Relaxed structures from a DFT study of interstitial H near the interface of HfO2 on Si(001)

They can include metastable forms and reference structures, such as a clean host or a free molecule. Learned potentials proposed many of the starting structures, and made any amorphous part.

A periodic cell (H5Hf39O90Si104, net moment 1 μB), relaxed in r2SCAN:
238
Lattice="10.8885 0 0 0 10.8885 0 -0.3885 -0.5417 31.6355" pbc="T T T"
O 1.314 9.358 0.149
O 1.18 4.156 0.267
Si 7.633 8.386 0.385
Si 0.146 10.49 0.393
Si 5.35 10.71 0.418
Si 2.394 3.082 0.539
Si 10.858 5.199 0.642
Si 7.429 3.188 0.722
Si 5.815 4.983 0.717
Si 2.377 8.227 0.676
Si 1.219 1.324 1.668
Si 9.313 9.491 1.688
Si 6.518 1.346 1.827
Si 9.287 4.037 1.909
Si 3.959 4.121 1.92
Si 6.68 6.804 1.89
Si 3.912 9.509 1.866
Si 1.123 6.76 1.958
Si 7.996 -0.005 3.097
Si 10.706 2.615 3.129
Si 2.535 0.027 3.162
Si 5.264 8.136 3.216
Si 10.613 8.165 3.191
Si 5.202 2.67 3.269
Si 2.569 5.459 3.26
Si 8.036 5.48 3.284
Si 9.334 1.32 4.527
Si 1.166 4.034 4.509
Si 1.139 9.538 4.508
Si 6.645 9.533 4.511
Si 3.854 1.331 4.611
Si 6.61 4.076 4.561
Si 3.892 6.822 4.612
Si 9.363 6.819 4.64
Si 5.27 -0.026 5.903
Si 10.678 -0.02 5.907
Si 2.498 2.716 5.925
Si 7.985 2.704 5.894
Si 5.249 5.432 5.936
Si 10.738 5.416 5.912
Si 2.499 8.186 5.909
Si 7.965 8.186 5.925
Si 6.615 1.348 7.272
Si 1.14 1.356 7.265
Si 3.868 4.074 7.286
Si 9.346 4.072 7.252
Si 1.178 6.793 7.291
Si 6.61 6.817 7.271
Si 3.889 9.521 7.26
Si 9.326 9.523 7.296
Si 2.527 0.007 8.594
Si 5.235 2.705 8.627
Si 10.689 2.722 8.629
Si 7.989 5.451 8.593
Si 5.233 8.155 8.63
Si 10.684 8.152 8.642
Si 7.964 -0.008 8.658
Si 2.534 5.441 8.668
Si 6.604 4.113 9.93
Si 3.861 1.34 9.993
Si 9.331 1.377 9.99
Si 1.156 4.067 10.014
Si 3.904 6.805 10.023
Si 9.327 6.781 10.005
Si 1.18 9.541 9.954
Si 6.576 9.512 10.009
Si 10.726 0.018 11.314
Si 7.952 2.777 11.284
Si 2.529 8.2 11.328
Si 5.2 -0.017 11.371
Si 2.519 2.699 11.376
Si 5.276 5.423 11.358
Si 10.699 5.435 11.377
Si 7.919 8.111 11.351
Si 6.562 1.449 12.608
Si 9.335 9.518 12.575
Si 3.927 4.04 12.708
Si 9.292 4.087 12.714
Si 1.226 6.808 12.682
Si 1.168 1.343 12.77
Si 6.588 6.753 12.796
Si 3.852 9.506 12.78
Si 7.964 0.065 13.795
Si 10.674 8.166 13.936
Si 2.65 5.474 14.024
Si 5.27 2.72 14.123
Si 10.643 2.73 14.058
Si 5.178 8.093 14.144
Si 2.51 -0.009 14.182
Si 7.979 5.4 14.178
Si 6.643 9.623 15.131
Si 0.932 4.418 15.153
Si 9.215 1.332 15.301
Si 9.414 6.828 15.39
Si 1.102 9.43 15.413
Si 4.006 1.267 15.53
Si 6.605 4.044 15.591
Si 3.899 6.708 15.655
H 1.961 3.513 16.352
Si 8.076 8.399 16.408
Si 10.331 -0.265 16.546
Si 0.246 5.961 16.715
Si 1.959 7.633 16.655
Si 5.562 -0.018 16.755
Si 7.672 2.308 16.788
Si 3.139 2.807 17.054
Si 5.188 5.21 17.121
O 9.163 9.525 17.186
O 6.623 1.128 17.329
O 6.973 7.693 17.333
O 4.152 3.974 17.645
O 10.64 0.422 18.014
H 8.374 2.852 17.977
O 5.003 9.912 17.981
H 2.149 8.066 18.058
O -0.004 5.363 18.194
O 2.567 2.21 18.449
O 5.785 5.77 18.541
Hf 5.999 7.983 19.063
Hf 9.268 10.214 19.296
O 7.749 8.976 19.43
Hf 1.031 1.361 19.503
O 3.925 7.859 19.583
O 1.698 10.258 19.563
Hf 3.701 9.97 19.73
O 10.626 2.817 19.785
O 8.134 0.879 19.886
O 8.631 6.137 19.855
O 4.396 1.008 20.045
O 6.022 3.003 20.036
Hf 10.157 4.833 19.966
Hf 4.005 3.12 20.244
O 10.151 8.727 20.291
O 2.519 4.504 20.502
Hf 6.865 4.928 20.459
O 5.511 9.653 20.639
O 8.552 3.76 20.669
O 10.522 0.357 20.792
Hf 6.314 0.795 20.822
O 6.564 7.096 20.756
O 2.105 1.915 21.121
O 4.85 5.035 21.068
Hf 3.36 6.577 21.143
Hf 8.431 7.823 21.168
Hf 9.24 1.99 21.397
O 0.384 5.255 21.544
Hf 0.886 9.549 21.495
O 1.545 7.617 21.586
O 2.976 10.03 21.663
O 7.608 9.938 21.909
O 7.339 1.919 22.197
O 4.086 2.852 22.279
Hf 1.695 3.779 22.302
O 4.448 7.624 22.336
O 9.166 6.323 22.423
O 6.935 4.92 22.506
O -0.192 2.804 22.571
O 5.278 0.425 22.683
Hf 3.233 0.843 22.756
O 10.186 8.71 22.829
Hf 5.712 9.075 22.782
O 3.061 5.409 22.944
Hf 0.187 6.74 23.005
Hf 5.052 4.511 23.241
O 7.449 7.959 23.235
O 1.086 -0.283 23.287
O 9.258 0.752 23.399
O 2.072 2.23 23.708
Hf 8.64 9.747 23.722
Hf 7.866 5.999 24.024
Hf 0.239 1.457 24.105
Hf 6.803 1.472 24.108
O 0.888 5.022 24.067
O 1.658 7.714 24.349
O 6.04 3.244 24.425
O 3.323 -0.275 24.506
O 5.759 5.986 24.52
O 6.709 10.338 24.481
O 9.962 6.646 24.844
O 4.988 8.575 24.762
Hf 2.643 5.979 24.958
O 3.697 4.228 25.104
O 8.572 4.417 25.219
Hf 1.682 9.561 25.279
O 5.139 1.33 25.588
O 0.271 2.847 25.551
O 8.914 9.612 25.706
O 0.756 0.387 25.815
O 8.028 1.506 25.766
Hf 10.541 4.791 25.776
O 7.678 7.049 25.839
Hf 4.808 10.266 25.905
Hf 5.701 7.243 26.109
Hf 4.398 2.98 26.427
O 3.684 6.825 26.492
O 1.434 5.65 26.553
Hf 9.44 7.764 26.577
O 0.382 8.688 26.747
Hf 7.813 3.283 26.843
O 3.08 9.474 26.799
O 5.953 4.183 26.905
O 6.252 9.185 27.06
Hf 8.034 -0.144 27.305
Hf 0.497 1.818 27.373
O 2.526 2.689 27.355
O 9.789 3.373 27.362
O 9.913 5.982 27.513
O 4.516 0.322 27.939
O 9.838 0.489 27.869
O 7.108 1.69 28.006
Hf 2.356 6.672 28.124
O 6.146 6.724 28.118
O 8.92 8.891 28.216
O 1.452 0.217 28.564
O 7.843 4.314 28.745
O 3.694 5.287 28.678
Hf -0.051 9.716 28.703
O 4.753 2.946 28.779
Hf 3.144 9.93 28.819
Hf 5.877 4.883 28.887
Hf 10.105 4.621 29.023
O 1.661 8.463 29.018
O 0.547 2.976 29.099
O 6.958 -0.449 29.194
Hf 2.521 3.625 29.163
O 1.218 5.37 29.187
O 4.395 8.43 29.241
Hf 6.378 8.476 29.182
Hf 5.66 1.16 29.28
O 7.497 7.358 30.498
O 10.199 10.254 30.513
O 4.423 -0.04 30.632
O 2.782 2.435 30.75
O 5.359 4.879 30.798
H 7.248 2.309 30.876
O 9.768 5.134 30.907
H 2.641 7.001 31.16
O 6.082 9.021 31.576

A periodic cell (H5Hf39O90Si104, charge +1), relaxed in HSE06:
238
Lattice="10.8885 0 0 0 10.8885 0 -0.3885 -0.5417 31.6355" pbc="T T T"
O 1.302 9.34 0.169
O 1.175 4.133 0.278
Si 7.614 8.372 0.383
Si 0.143 10.477 0.41
Si 5.336 10.695 0.427
Si 2.388 3.062 0.548
Si 5.81 4.959 0.734
Si 10.857 5.175 0.658
Si 2.363 8.212 0.697
Si 7.42 3.168 0.751
Si 1.218 1.304 1.684
Si 9.303 9.468 1.687
Si 6.512 1.318 1.84
Si 9.287 4.012 1.922
Si 3.954 4.091 1.931
Si 6.675 6.784 1.894
Si 3.905 9.489 1.879
Si 1.12 6.732 1.974
Si 7.991 -0.036 3.104
Si 10.706 2.588 3.142
Si 2.532 0.004 3.174
Si 5.26 8.11 3.223
Si 10.601 8.137 3.193
Si 5.195 2.638 3.276
Si 2.567 5.428 3.271
Si 8.033 5.457 3.286
Si 9.334 1.286 4.531
Si 1.172 3.998 4.522
Si 1.135 9.505 4.507
Si 6.646 9.498 4.517
Si 3.855 1.298 4.623
Si 6.609 4.044 4.557
Si 3.893 6.789 4.617
Si 9.363 6.787 4.646
Si 5.272 -0.062 5.905
Si 10.678 -0.057 5.908
Si 2.504 2.677 5.94
Si 7.983 2.669 5.89
Si 5.25 5.394 5.936
Si 10.739 5.38 5.913
Si 7.966 8.149 5.931
Si 2.495 8.151 5.905
Si 9.348 4.03 7.246
Si 1.142 1.31 7.269
Si 6.62 1.309 7.27
Si 3.882 4.033 7.295
Si 1.183 6.753 7.288
Si 6.614 6.772 7.269
Si 3.89 9.48 7.254
Si 9.332 9.482 7.297
Si 2.53 -0.044 8.593
Si 5.253 2.662 8.635
Si 10.69 2.679 8.621
Si 7.994 5.404 8.588
Si 5.234 8.111 8.617
Si 10.69 8.106 8.639
Si 7.968 -0.049 8.651
Si 2.537 5.397 8.663
Si 6.639 4.056 9.946
Si 3.863 1.297 9.982
Si 9.342 1.327 9.984
Si 1.157 4.021 10.005
Si 9.333 6.729 9.995
Si 3.917 6.751 10.009
Si 1.194 9.479 9.957
Si 6.579 9.465 9.99
Si 5.205 -0.064 11.346
Si 10.736 -0.033 11.301
Si 7.998 2.725 11.311
Si 5.285 5.368 11.344
Si 2.546 8.128 11.327
Si 7.921 8.06 11.326
Si 2.514 2.65 11.362
Si 10.699 5.384 11.374
Si 9.334 9.466 12.544
Si 6.563 1.399 12.586
Si 3.913 4.003 12.685
Si 1.225 6.748 12.681
Si 1.161 1.299 12.759
Si 9.342 4.031 12.76
Si 6.605 6.696 12.77
Si 3.863 9.457 12.752
Si 7.971 0.016 13.764
Si 10.672 8.122 13.909
Si 2.624 5.391 14.045
Si 2.513 -0.061 14.14
Si -0.161 2.697 14.139
Si 5.25 2.663 14.085
Si 5.198 8.047 14.1
Si 7.976 5.34 14.17
Si 6.687 9.54 15.102
Si 9.204 1.283 15.277
Si 9.468 6.731 15.361
Si 1.098 9.391 15.38
Si 3.94 1.262 15.5
Si 1.292 4.07 15.461
Si 6.567 3.989 15.562
Si 3.903 6.686 15.593
Si 8.135 8.311 16.39
Si 10.319 10.578 16.525
Si 1.966 7.589 16.602
Si 5.52 -0.089 16.669
Si 7.62 2.244 16.747
Si 0.326 5.836 16.678
Si 2.891 2.936 16.814
Si 5.117 5.162 17.062
O 9.179 9.458 17.18
O 6.537 1.081 17.306
O 7.025 7.617 17.314
O 4.008 3.974 17.522
O 4.969 9.835 17.912
O 10.585 0.399 17.994
H 8.305 2.77 17.953
H 2.15 8.031 18.003
O 2.279 2.275 18.172
O -0.042 5.405 18.194
O 5.711 5.725 18.489
H 4.848 1.294 18.77
Hf 5.985 7.952 18.971
Hf 9.236 10.209 19.273
Hf 1.009 1.384 19.416
O 7.689 8.989 19.406
O 3.892 7.846 19.546
O 1.665 10.272 19.509
O 4.419 1.071 19.61
Hf 3.641 9.858 19.655
O 10.615 2.839 19.804
O 8.115 0.884 19.881
Hf 10.131 4.854 19.949
O 8.586 6.142 19.877
O 5.951 2.989 20.087
Hf 3.927 3.248 20.296
O 10.081 8.751 20.325
O 2.47 4.617 20.505
Hf 6.831 4.931 20.453
O 8.517 3.763 20.625
O 5.432 9.749 20.607
O 6.498 7.095 20.684
O 10.504 0.38 20.752
Hf 6.34 0.811 20.835
O 2.192 1.976 20.989
O 4.81 5.064 21.066
Hf 8.344 7.828 21.143
Hf 3.311 6.621 21.161
Hf 9.244 2.012 21.371
O 0.328 5.308 21.547
Hf 0.842 9.612 21.476
O 1.52 7.681 21.578
O 2.956 10.138 21.572
O 7.525 10.002 21.897
O 7.348 1.922 22.206
O 4.021 2.919 22.282
Hf 1.64 3.853 22.319
O 4.412 7.694 22.312
O 9.134 6.404 22.436
O 6.905 4.965 22.492
O 5.197 0.512 22.612
O -0.217 2.842 22.554
Hf 3.152 0.871 22.79
Hf 5.65 9.151 22.789
O 3.031 5.469 22.947
O 10.196 8.793 22.873
Hf 0.153 6.807 23.011
O 1.118 -0.182 23.229
O 7.394 8.008 23.186
Hf 5.021 4.57 23.254
O 9.267 0.757 23.378
O 2.013 2.298 23.672
Hf 8.592 9.778 23.71
Hf 7.843 6.039 24.029
Hf 0.196 1.5 24.105
Hf 6.76 1.525 24.121
O 0.862 5.071 24.06
O 1.635 7.756 24.349
O 5.989 3.285 24.405
O 6.638 10.393 24.431
O 3.313 -0.253 24.497
O 5.748 6.029 24.517
O 9.938 6.679 24.845
O 4.964 8.611 24.77
Hf 2.61 6.023 24.975
O 3.678 4.283 25.105
O 8.546 4.458 25.229
Hf 1.66 9.59 25.299
O 0.245 2.886 25.547
O 5.102 1.372 25.601
O 8.848 9.647 25.691
O 0.74 0.428 25.786
O 7.987 1.545 25.753
Hf 10.517 4.833 25.786
O 7.657 7.105 25.815
Hf 4.783 10.301 25.923
Hf 5.683 7.282 26.12
Hf 4.377 3.03 26.438
O 3.663 6.862 26.496
O 1.413 5.7 26.563
Hf 9.418 7.803 26.574
O 0.343 8.748 26.724
O 3.05 9.523 26.796
Hf 7.809 3.311 26.872
O 5.951 4.2 26.913
O 6.219 9.208 27.058
Hf 8.024 -0.123 27.326
Hf 0.49 1.853 27.372
O 2.513 2.724 27.359
O 9.789 3.423 27.362
O 9.89 6.025 27.514
O 9.83 0.526 27.862
O 4.508 0.326 27.956
O 7.108 1.702 28.02
O 6.131 6.744 28.119
Hf 2.37 6.697 28.151
O 8.915 8.939 28.205
O 1.439 0.245 28.55
O 7.834 4.332 28.748
O 3.694 5.289 28.677
Hf -0.065 9.753 28.709
O 4.748 2.953 28.768
Hf 3.124 9.958 28.835
Hf 5.866 4.898 28.904
Hf 10.107 4.659 29.033
O 1.634 8.494 28.996
O 0.538 3.006 29.09
O 6.935 -0.444 29.191
Hf 2.51 3.639 29.182
O 1.221 5.393 29.191
O 4.335 8.412 29.205
Hf 6.326 8.488 29.201
Hf 5.656 1.172 29.293
O 7.459 7.357 30.487
O 10.214 10.261 30.526
O 4.415 -0.058 30.63
O 2.765 2.429 30.75
O 5.354 4.842 30.809
H 7.229 2.291 30.899
O 9.777 5.122 30.921
H 2.625 7 31.172
O 6.055 9.002 31.563

A periodic cell (H5Hf39O90Si104, net moment 1 μB), relaxed in HSE06:
238
Lattice="10.8885 0 0 0 10.8885 0 -0.3885 -0.5417 31.6355" pbc="T T T"
O 1.334 9.348 0.187
O 1.185 4.136 0.308
Si 7.638 8.392 0.399
Si 0.167 10.479 0.407
Si 5.373 10.722 0.446
Si 2.405 3.072 0.558
Si 5.835 4.969 0.739
Si 10.869 5.186 0.662
Si 2.395 8.222 0.714
Si 7.447 3.18 0.772
Si 1.235 1.312 1.69
Si 9.33 9.481 1.704
Si 6.538 1.337 1.872
Si 9.305 4.031 1.943
Si 3.976 4.104 1.94
Si 6.694 6.798 1.904
Si 3.932 9.509 1.891
Si 1.138 6.744 1.982
Si 8.018 -0.022 3.124
Si 2.55 0.017 3.185
Si 10.726 2.601 3.152
Si 5.28 8.125 3.235
Si 10.624 8.151 3.209
Si 5.214 2.658 3.297
Si 2.586 5.439 3.282
Si 8.047 5.475 3.303
Si 9.355 1.304 4.548
Si 1.188 4.011 4.536
Si 1.155 9.521 4.523
Si 6.665 9.513 4.534
Si 3.87 1.315 4.638
Si 6.626 4.064 4.577
Si 3.91 6.805 4.628
Si 9.378 6.805 4.663
Si 5.287 -0.047 5.921
Si 10.697 -0.04 5.925
Si 8.001 2.687 5.905
Si 10.752 5.395 5.929
Si 2.514 8.167 5.92
Si 2.519 2.692 5.959
Si 5.265 5.414 5.953
Si 7.981 8.166 5.951
Si 1.157 1.325 7.291
Si 6.637 1.328 7.283
Si 9.359 4.049 7.267
Si 3.896 4.053 7.311
Si 1.199 6.769 7.301
Si 6.625 6.792 7.291
Si 3.904 9.496 7.273
Si 9.347 9.503 7.313
Si 2.543 -0.031 8.617
Si 5.269 2.681 8.647
Si 10.703 2.698 8.641
Si 7.999 5.421 8.612
Si 5.245 8.13 8.643
Si 7.983 -0.029 8.668
Si 2.552 5.418 8.68
Si 10.704 8.122 8.65
Si 3.883 1.317 9.994
Si 9.353 1.349 10.004
Si 1.172 4.043 10.02
Si 6.637 4.077 9.973
Si 3.925 6.771 10.04
Si 9.345 6.752 10.008
Si 1.203 9.487 9.98
Si 6.592 9.488 10.01
Si 10.746 -0.019 11.316
Si 8.002 2.746 11.329
Si 7.934 8.081 11.341
Si 5.217 -0.041 11.367
Si 2.537 2.672 11.368
Si 5.281 5.388 11.386
Si 10.712 5.408 11.384
Si 2.551 8.14 11.366
Si 6.568 1.425 12.61
Si 9.336 9.49 12.564
Si 1.194 1.313 12.749
Si 3.896 4.02 12.738
Si 1.218 6.758 12.727
Si 9.354 4.059 12.76
Si 6.621 6.721 12.792
Si 3.874 9.48 12.778
Si 7.965 0.03 13.787
Si 10.675 8.157 13.938
Si -0.138 2.706 14.092
Si 5.267 2.697 14.118
Si 2.605 5.406 14.114
Si 5.207 8.067 14.118
Si 2.542 -0.019 14.167
Si 8.004 5.371 14.186
Si 6.665 9.578 15.132
Si 9.238 1.312 15.248
Si 9.468 6.78 15.396
Si 1.112 9.435 15.391
Si 3.974 1.298 15.543
Si 6.601 4.029 15.578
Si 3.916 6.708 15.621
Si 1.102 3.915 15.761
Si 8.111 8.356 16.418
Si 10.323 -0.277 16.534
Si 2.009 7.663 16.624
Si 5.555 -0.02 16.729
Si 7.69 2.288 16.736
Si 0.347 5.955 16.733
H 0.187 3.265 16.831
Si 2.956 2.939 16.909
Si 5.163 5.212 17.087
O 9.175 9.501 17.177
O 6.646 1.105 17.274
O 6.984 7.679 17.326
O 4.063 4.024 17.534
H 8.392 2.819 17.929
O 10.604 0.423 17.997
H 2.21 8.106 18.02
O 5.003 9.915 17.959
O 2.47 2.302 18.339
O 0.011 5.569 18.262
O 5.746 5.766 18.511
Hf 5.984 8.008 19.039
Hf 9.24 10.239 19.291
Hf 1.01 1.411 19.442
O 7.73 8.987 19.412
O 1.685 10.311 19.535
O 3.914 7.897 19.572
Hf 3.687 10.006 19.711
O 10.603 2.866 19.767
O 8.097 0.896 19.884
O 8.588 6.154 19.862
O 4.352 1.054 19.987
O 5.98 3.015 20.046
Hf 10.136 4.879 19.962
Hf 3.951 3.161 20.21
O 10.117 8.764 20.303
O 2.493 4.56 20.49
Hf 6.839 4.955 20.452
O 8.524 3.782 20.64
O 5.498 9.717 20.621
O 6.529 7.123 20.735
O 10.502 0.397 20.756
Hf 6.267 0.876 20.797
O 2.089 1.971 21.064
O 4.823 5.065 21.052
Hf 3.343 6.619 21.135
Hf 8.39 7.854 21.167
Hf 9.222 2.021 21.368
O 0.355 5.285 21.546
Hf 0.862 9.59 21.47
O 1.523 7.656 21.576
O 2.951 10.073 21.632
O 7.61 9.917 21.898
O 7.332 1.937 22.194
O 4.039 2.893 22.245
Hf 1.673 3.814 22.282
O 4.427 7.671 22.323
O 9.149 6.365 22.423
O 6.91 4.945 22.497
O -0.213 2.827 22.552
O 5.252 0.473 22.656
Hf 3.202 0.874 22.735
O 10.189 8.748 22.844
Hf 5.702 9.113 22.762
O 3.044 5.449 22.932
Hf 0.169 6.778 23.001
Hf 5.022 4.541 23.221
O 7.425 7.972 23.237
O 1.087 -0.238 23.259
O 9.248 0.766 23.396
O 2.046 2.262 23.676
Hf 8.623 9.765 23.716
Hf 7.849 6.016 24.021
Hf 0.219 1.486 24.085
Hf 6.78 1.496 24.102
O 0.876 5.055 24.062
O 1.642 7.74 24.347
O 5.971 3.248 24.405
O 6.682 10.363 24.44
O 3.318 -0.25 24.489
O 5.75 5.997 24.516
O 9.945 6.659 24.842
O 4.985 8.59 24.759
Hf 2.622 6.004 24.948
O 3.677 4.26 25.086
O 8.558 4.427 25.225
Hf 1.673 9.591 25.26
O 0.258 2.865 25.542
O 5.137 1.339 25.605
O 8.873 9.618 25.705
O 0.746 0.413 25.79
O 7.995 1.521 25.768
Hf 10.528 4.81 25.771
O 7.667 7.054 25.841
Hf 4.801 10.276 25.893
Hf 5.692 7.256 26.105
Hf 4.397 3.009 26.395
O 1.425 5.668 26.549
O 3.672 6.835 26.491
Hf 9.429 7.779 26.569
O 0.359 8.727 26.728
O 3.07 9.497 26.78
Hf 7.82 3.29 26.864
O 5.957 4.177 26.91
O 6.237 9.189 27.054
Hf 8.035 -0.133 27.315
O 2.532 2.7 27.345
Hf 0.503 1.832 27.358
O 9.799 3.394 27.362
O 9.914 5.998 27.514
O 4.522 0.311 27.947
O 9.845 0.5 27.863
O 7.132 1.697 28.034
Hf 2.353 6.661 28.119
O 6.128 6.727 28.123
O 8.924 8.908 28.212
O 1.455 0.221 28.55
O 7.843 4.324 28.746
O 3.696 5.281 28.682
Hf -0.05 9.727 28.69
O 4.753 2.942 28.78
Hf 3.139 9.93 28.794
Hf 5.87 4.879 28.895
Hf 10.115 4.631 29.025
O 1.661 8.46 28.988
O 0.555 2.981 29.087
O 6.957 -0.452 29.185
Hf 2.528 3.616 29.164
O 1.226 5.363 29.187
Hf 6.372 8.479 29.179
Hf 5.662 1.157 29.28
O 4.396 8.455 29.258
O 7.485 7.373 30.51
O 10.236 10.238 30.524
O 4.465 -0.012 30.668
O 2.774 2.44 30.763
O 5.381 4.841 30.814
H 7.274 2.295 30.931
O 9.792 5.11 30.921
H 2.659 7.001 31.197
O 6.098 9.032 31.614

A periodic cell (H5Hf39O90Si104, net moment 1 μB), relaxed in HSE06:
238
Lattice="10.8885 0 0 0 10.8885 0 -0.3885 -0.5417 31.6355" pbc="T T T"
O 1.32 9.367 0.179
O 1.172 4.149 0.303
Si 7.629 8.4 0.406
Si 0.151 10.496 0.403
Si 5.356 10.721 0.44
Si 2.392 3.086 0.562
Si 5.818 4.986 0.738
Si 10.857 5.201 0.657
Si 2.377 8.237 0.707
Si 7.427 3.196 0.764
Si 1.216 1.33 1.686
Si 9.315 9.501 1.701
Si 6.516 1.352 1.857
Si 9.286 4.049 1.932
Si 3.958 4.126 1.937
Si 6.676 6.813 1.905
Si 3.912 9.523 1.887
Si 1.119 6.764 1.974
Si 7.998 0.001 3.113
Si 10.705 2.622 3.143
Si 2.532 0.035 3.178
Si 5.262 8.144 3.231
Si 10.608 8.171 3.203
Si 5.197 2.676 3.286
Si 2.568 5.465 3.273
Si 8.031 5.491 3.298
Si 9.332 1.327 4.539
Si 1.164 4.04 4.518
Si 1.136 9.543 4.516
Si 6.644 9.539 4.521
Si 3.849 1.339 4.627
Si 6.606 4.084 4.569
Si 3.889 6.829 4.622
Si 9.358 6.828 4.653
Si 5.267 -0.021 5.908
Si 10.675 -0.015 5.914
Si 2.493 2.723 5.935
Si 7.98 2.711 5.899
Si 5.245 5.437 5.942
Si 10.734 5.422 5.917
Si 2.494 8.191 5.915
Si 7.961 8.193 5.935
Si 1.135 1.361 7.268
Si 6.611 1.354 7.274
Si 3.864 4.081 7.29
Si 9.342 4.077 7.252
Si 1.174 6.798 7.294
Si 6.606 6.822 7.274
Si 3.885 9.525 7.262
Si 9.321 9.53 7.3
Si 2.522 0.011 8.591
Si 5.229 2.709 8.625
Si 10.682 2.726 8.627
Si 7.985 5.456 8.59
Si 5.227 8.159 8.628
Si 10.678 8.155 8.64
Si 7.958 -0.002 8.657
Si 2.529 5.447 8.668
Si 6.598 4.118 9.922
Si 1.174 9.546 9.946
Si 3.856 1.343 9.987
Si 9.323 1.383 9.987
Si 1.149 4.071 10.008
Si 3.898 6.811 10.019
Si 9.323 6.783 10.001
Si 6.57 9.516 10.004
Si 10.718 0.021 11.305
Si 7.943 2.784 11.274
Si 5.271 5.427 11.348
Si 7.912 8.114 11.34
Si 2.52 8.206 11.318
Si 5.194 -0.014 11.364
Si 2.511 2.7 11.363
Si 10.694 5.437 11.371
Si 6.555 1.453 12.594
Si 9.327 9.518 12.561
Si 3.921 4.039 12.688
Si 9.284 4.09 12.702
Si 1.222 6.81 12.67
Si 1.161 1.345 12.755
Si 6.583 6.757 12.783
Si 3.843 9.509 12.768
Si 7.955 0.065 13.778
Si 10.665 8.165 13.92
Si 10.632 2.727 14.037
Si 2.649 5.475 14.003
Si 5.26 2.722 14.104
Si 5.169 8.095 14.126
Si 2.502 -0.006 14.168
Si 7.973 5.405 14.162
Si 0.901 4.446 15.101
Si 6.628 9.629 15.115
Si 9.209 1.329 15.281
Si 9.404 6.836 15.376
Si 1.091 9.429 15.391
Si 3.989 1.282 15.513
Si 6.594 4.05 15.565
Si 3.892 6.706 15.629
H 1.935 3.523 16.376
Si 8.065 8.41 16.392
Si 10.323 -0.267 16.534
Si 1.95 7.628 16.622
Si 5.544 -0.005 16.736
Si 0.234 5.962 16.698
Si 7.661 2.312 16.751
Si 3.118 2.824 17.042
Si 5.181 5.214 17.101
O 9.152 9.531 17.173
O 6.611 1.138 17.291
O 6.963 7.72 17.323
O 4.145 3.982 17.614
H 8.36 2.851 17.942
O 10.641 0.412 18.002
H 2.157 8.061 18.022
O 4.988 9.939 17.97
O -0.016 5.36 18.172
O 2.582 2.205 18.442
O 5.78 5.775 18.515
Hf 6.002 7.98 19.062
Hf 9.27 10.209 19.289
O 7.758 8.963 19.435
Hf 1.038 1.357 19.491
O 3.928 7.867 19.578
O 1.704 10.262 19.556
Hf 3.708 9.973 19.73
O 10.631 2.811 19.778
O 8.135 0.865 19.893
O 8.639 6.126 19.865
Hf 10.163 4.823 19.953
O 4.397 1.008 20.071
O 6.02 2.998 20.055
Hf 4.005 3.119 20.251
O 10.15 8.73 20.292
O 2.526 4.509 20.506
Hf 6.87 4.92 20.469
O 5.518 9.654 20.632
O 8.56 3.751 20.659
O 6.571 7.081 20.741
O 10.529 0.355 20.776
Hf 6.317 0.792 20.835
O 2.108 1.922 21.11
O 4.853 5.034 21.069
Hf 3.365 6.578 21.142
Hf 8.433 7.815 21.165
Hf 9.246 1.984 21.39
O 0.38 5.248 21.539
Hf 0.885 9.546 21.489
O 1.544 7.614 21.584
O 2.97 10.031 21.656
O 7.601 9.93 21.917
O 7.353 1.904 22.21
O 4.073 2.859 22.281
Hf 1.696 3.778 22.3
O 4.454 7.626 22.329
O 9.168 6.323 22.43
O 6.936 4.91 22.512
O -0.187 2.796 22.565
O 5.277 0.424 22.687
Hf 3.23 0.841 22.748
O 10.188 8.706 22.824
Hf 5.716 9.073 22.787
O 3.064 5.417 22.942
Hf 0.186 6.737 23.003
Hf 5.047 4.516 23.241
O 7.451 7.952 23.231
O 1.094 -0.286 23.284
O 9.278 0.736 23.396
O 2.071 2.224 23.698
Hf 8.639 9.742 23.72
Hf 7.871 5.993 24.029
Hf 0.244 1.453 24.101
Hf 6.79 1.467 24.117
O 0.893 5.024 24.067
O 1.653 7.712 24.349
O 6.003 3.229 24.43
O 3.332 -0.284 24.501
O 5.774 5.978 24.525
O 6.711 10.334 24.474
O 9.964 6.634 24.846
O 5.001 8.565 24.767
Hf 2.639 5.982 24.956
O 3.698 4.24 25.097
O 8.575 4.409 25.232
Hf 1.687 9.563 25.272
O 5.143 1.316 25.606
O 0.273 2.84 25.55
O 8.91 9.6 25.704
O 0.769 0.389 25.808
O 8.018 1.501 25.769
Hf 10.546 4.785 25.779
O 7.686 7.044 25.841
Hf 4.811 10.253 25.907
Hf 5.712 7.233 26.117
Hf 4.41 2.986 26.408
O 3.687 6.819 26.491
O 1.441 5.65 26.554
Hf 9.451 7.759 26.574
O 0.382 8.697 26.741
O 3.083 9.475 26.795
Hf 7.83 3.272 26.864
O 5.967 4.162 26.918
O 6.251 9.166 27.063
Hf 8.05 -0.155 27.311
Hf 0.516 1.813 27.369
O 2.546 2.683 27.354
O 9.809 3.375 27.366
O 9.927 5.977 27.516
O 4.533 0.296 27.949
O 9.855 0.482 27.865
O 7.136 1.675 28.025
Hf 2.369 6.655 28.124
O 6.148 6.709 28.129
O 8.94 8.89 28.212
O 1.464 0.207 28.562
O 7.853 4.303 28.749
O 3.708 5.268 28.678
Hf -0.04 9.712 28.702
O 4.766 2.927 28.791
Hf 3.15 9.918 28.811
Hf 5.883 4.863 28.9
Hf 10.127 4.617 29.028
O 1.669 8.45 29.004
O 0.566 2.97 29.091
O 6.968 -0.468 29.189
Hf 2.537 3.609 29.168
O 1.239 5.355 29.189
Hf 6.374 8.465 29.185
Hf 5.676 1.141 29.281
O 4.397 8.426 29.252
O 7.488 7.374 30.521
O 10.22 10.25 30.519
O 4.447 -0.033 30.649
O 2.773 2.445 30.773
O 5.373 4.857 30.813
H 7.252 2.316 30.92
O 9.786 5.124 30.912
H 2.644 7.015 31.193
O 6.084 9.033 31.61
